Relaxed surfaces of Li3SnGe2 (Cmmm)

Miller indices refer to the conventional cell with roughly a = 4.0 Å, b = 12.6 Å, c = 4.2 Å. A slab's termination, or an adsorbate's site, needn't be the most stable one. Unless it was free, the lattice is the bulk crystal's, which may come from another functional.

A (010) slab (6 Ge, 9 Li and 3 Sn atoms), relaxed in r2SCAN+rVV10 with the first 6 atoms held:
18
Lattice="4.0407 0 0 0 4.1717 0 0 0 30.414" pbc="T T F"
Li 0 0 13.219
Ge 2.02 2.086 13.219
Li 2.02 0 15.093
Ge 0 2.086 15.092
Li 0 0 17.195
Sn 2.02 2.086 17.195
Li 2.02 0 6.861
Ge 0 2.086 7.2
Ge 2.02 2.086 8.826
Li 0 0 8.988
Li 2.02 0 11.112
Sn 0 2.086 11.142
Ge 0 2.086 19.242
Li 2.02 0 19.322
Li 0 0 21.193
Ge 2.02 2.086 21.346
Sn 0 2.086 23.252
Li 2.02 0 23.377

A (010) slab (6 Ge, 9 Li and 3 Sn atoms), relaxed in r2SCAN+rVV10:
18
Lattice="4.0407 0 0 0 4.1717 0 0 0 30.6439" pbc="T T F"
Li 0 0 6.843
Ge 2.02 2.086 7.246
Sn 0 2.086 9.063
Li 2.02 0 9.177
Li 0 0 11.291
Ge 2.02 2.086 11.386
Li 2.02 0 13.225
Ge 0 2.086 13.199
Li 0 0 15.322
Sn 2.02 2.086 15.322
Li 2.02 0 17.419
Ge 0 2.086 17.444
Ge 2.02 2.086 19.258
Li 0 0 19.353
Li 2.02 0 21.467
Sn 0 2.086 21.581
Ge 2.02 2.086 23.398
Li 0 0 23.801

A (131) slab (10 Ge, 15 Li and 5 Sn atoms), relaxed in r2SCAN+rVV10:
30
Lattice="5.8077 0 0 -1.5909 7.477 0 0 0 23.808" pbc="T T F"
Sn 2.718 3.623 6.992
Ge 1.082 0.73 7.149
Li 4.057 0.935 7.057
Li -0.184 3.414 7.155
Li 1.09 5.981 7.335
Ge 3.974 6.053 7.411
Sn -0.123 1.697 9.516
Li 2.771 1.75 9.496
Ge 1.332 4.251 9.533
Li 4.187 4.241 9.603
Li -0.24 6.628 9.588
Ge 2.63 6.64 9.562
Li 0 0 11.904
Sn 2.904 0 11.904
Li 1.412 2.565 11.915
Ge 4.31 2.581 11.927
Ge -0.093 4.896 11.881
Li 2.805 4.912 11.893
Ge 1.587 0.837 14.246
Li 4.457 0.849 14.22
Li 0.03 3.236 14.205
Ge 2.885 3.226 14.275
Li 1.446 5.727 14.312
Sn 4.34 5.78 14.292
Ge 0.243 1.424 16.397
Li 3.127 1.496 16.473
Li 4.401 4.063 16.653
Ge 3.135 6.747 16.659
Sn 1.499 3.854 16.816
Li 0.16 6.542 16.751

A (151) slab (24 Ge, 36 Li and 12 Sn atoms), relaxed in r2SCAN+rVV10:
72
Lattice="5.8077 0 0 2.4408 18.9316 0 0 0 25.4633" pbc="T T F"
Sn 2.765 0.311 7.121
Li 5.633 0.049 7.215
Li 2.214 11.476 7.828
Li 1.185 2.502 7.975
Ge 5.199 11.96 7.989
Ge 4.067 2.524 8.063
Ge 5.443 4.691 8.305
Li 2.629 4.842 8.278
Li 3.688 14.19 8.271
Ge 6.553 14.046 8.418
Li 5.471 16.765 8.816
Li 4.132 7.249 8.936
Sn 1.222 7.322 8.865
Sn 2.55 16.782 9.009
Ge 1.492 0.253 9.608
Li 5.553 9.674 9.552
Li 4.333 0.225 9.734
Ge 2.565 9.591 9.827
Ge 3.838 11.754 10.078
Ge 2.821 2.546 10.276
Li 5.733 2.528 10.318
Li 6.854 11.975 10.253
Sn 4.305 5.013 10.815
Li 1.388 5.026 10.868
Li 2.603 14.543 10.896
Sn 5.545 14.59 10.869
Ge 5.765 7.421 11.367
Ge 6.968 16.891 11.398
Li 2.812 7.417 11.561
Li 4.048 16.982 11.563
Ge 1.301 9.769 12.032
Li 2.972 0.302 12.087
Li 4.261 9.69 12.077
Ge 0.062 0.339 12.162
Sn 2.767 12.214 12.645
Li 4.351 2.784 12.697
Sn 1.45 2.835 12.818
Li 5.674 12.265 12.766
Ge 4.155 14.709 13.301
Ge 2.916 5.279 13.431
Li 5.764 5.358 13.386
Li 7.053 14.746 13.376
Li 1.405 7.632 13.902
Li 2.61 16.999 13.901
Ge 4.26 7.628 14.096
Ge 5.498 17.089 14.065
Li 1.614 0.506 14.567
Sn 4.479 0.459 14.594
Li 2.829 10.022 14.596
Sn 5.72 10.036 14.649
Li 4.292 12.52 15.146
Li 3.171 3.073 15.21
Ge 7.204 12.503 15.187
Ge 6.187 3.295 15.386
Ge 1.652 5.458 15.637
Li 5.691 14.824 15.729
Li 4.472 5.374 15.912
Ge 2.725 14.795 15.855
Li 5.892 7.799 16.528
Sn 4.107 17.198 16.454
Sn 2.995 7.726 16.598
Li 6.994 17.216 16.647
Ge 3.472 1.003 17.045
Li 0.528 0.858 17.193
Li 1.588 10.207 17.185
Ge 4.581 10.358 17.158
Ge 5.958 12.525 17.4
Ge 4.826 3.088 17.474
Li 3.032 12.547 17.488
Li 2.003 3.573 17.635
Li 4.391 14.999 18.249
Sn 7.26 14.737 18.343

A (130) slab (20 Ge, 30 Li and 10 Sn atoms), relaxed in r2SCAN+rVV10:
60
Lattice="8.3433 0 0 4.1717 8.5842 0 0 0 28.6946" pbc="T T F"
Li 8.343 6.15 7.436
Li 4.172 2.252 7.5
Li 8.343 0.083 7.566
Sn 2.003 4.095 8.437
Sn 6.341 4.095 8.437
Ge 6.264 7.384 8.674
Ge 10.422 7.384 8.674
Ge 2.063 1.329 8.934
Ge 6.28 1.329 8.934
Li 4.172 5.736 9.775
Li 4.172 0.024 9.963
Li 8.343 2.746 10.112
Li 8.343 5.622 10.119
Li 8.343 0.027 10.203
Li 4.172 2.829 10.192
Ge 2.087 4.206 11.366
Ge 6.257 4.206 11.366
Ge 2.097 1.498 11.526
Ge 6.246 1.498 11.526
Sn 6.257 7.109 11.494
Sn 10.429 7.109 11.494
Li 4.172 2.938 12.881
Li 8.343 2.942 12.867
Li 4.172 5.635 12.93
Li 8.343 8.562 12.924
Li 8.343 5.653 12.976
Li 4.172 8.537 12.975
Sn 2.086 1.426 14.347
Sn 6.258 1.426 14.347
Ge 6.252 4.362 14.302
Ge 10.435 4.362 14.302
Ge 6.252 7.076 14.392
Ge 10.435 7.076 14.392
Li 4.172 2.9 15.72
Li 8.343 5.784 15.718
Li 8.343 2.876 15.77
Li 4.172 5.802 15.765
Li 4.172 8.499 15.814
Li 8.343 8.495 15.828
Ge 2.075 1.355 17.168
Ge 6.269 1.355 17.168
Sn 6.257 4.329 17.2
Sn 10.429 4.329 17.2
Ge 6.257 7.231 17.328
Ge 10.43 7.231 17.328
Li 8.343 0.024 18.502
Li 4.172 2.826 18.492
Li 4.172 0.107 18.583
Li 8.343 5.815 18.575
Li 8.343 2.829 18.732
Li 4.172 5.701 18.92
Ge 2.108 1.524 19.76
Ge 6.235 1.524 19.76
Ge 2.079 4.053 20.02
Ge 6.264 4.053 20.02
Sn 6.341 7.342 20.258
Sn 10.346 7.342 20.258
Li 4.172 2.77 21.129
Li 8.343 0.601 21.194
Li 8.343 5.287 21.259

A (111) slab (10 Ge, 15 Li and 5 Sn atoms), relaxed in r2SCAN+rVV10 with the first 10 atoms held:
30
Lattice="5.8077 0 0 1.4056 6.2497 0 0 0 27.4721" pbc="T T F"
Li 1.591 1.034 11.863
Ge 4.495 1.035 11.863
Li 1.591 4.902 12.786
Sn 4.495 4.902 12.786
Ge 3.089 2.519 13.709
Li 5.993 2.52 13.709
Ge 1.683 0.361 14.686
Li 4.587 0.36 14.686
Sn 1.683 4.228 15.609
Li 4.587 4.228 15.609
Sn 4.334 6.036 7.042
Li 1.453 6.188 7.019
Li 5.879 3.757 8.117
Ge 2.894 3.971 8.156
Ge 1.647 1.586 8.689
Li 4.405 1.631 9.122
Sn 1.474 5.513 9.943
Li 4.375 5.559 9.961
Li 2.946 3.164 10.865
Ge 5.842 3.264 10.973
Ge 6.132 1.803 16.493
Li 3.237 1.904 16.553
Li 3.268 5.901 17.444
Ge 6.181 6.005 17.482
Li 1.783 3.644 18.421
Sn 4.65 3.576 18.777
Ge 3.371 1.023 19.23
Li 0.466 1.23 19.236
Ge 3.396 5.49 20.28
Li 6.278 5.327 20.459
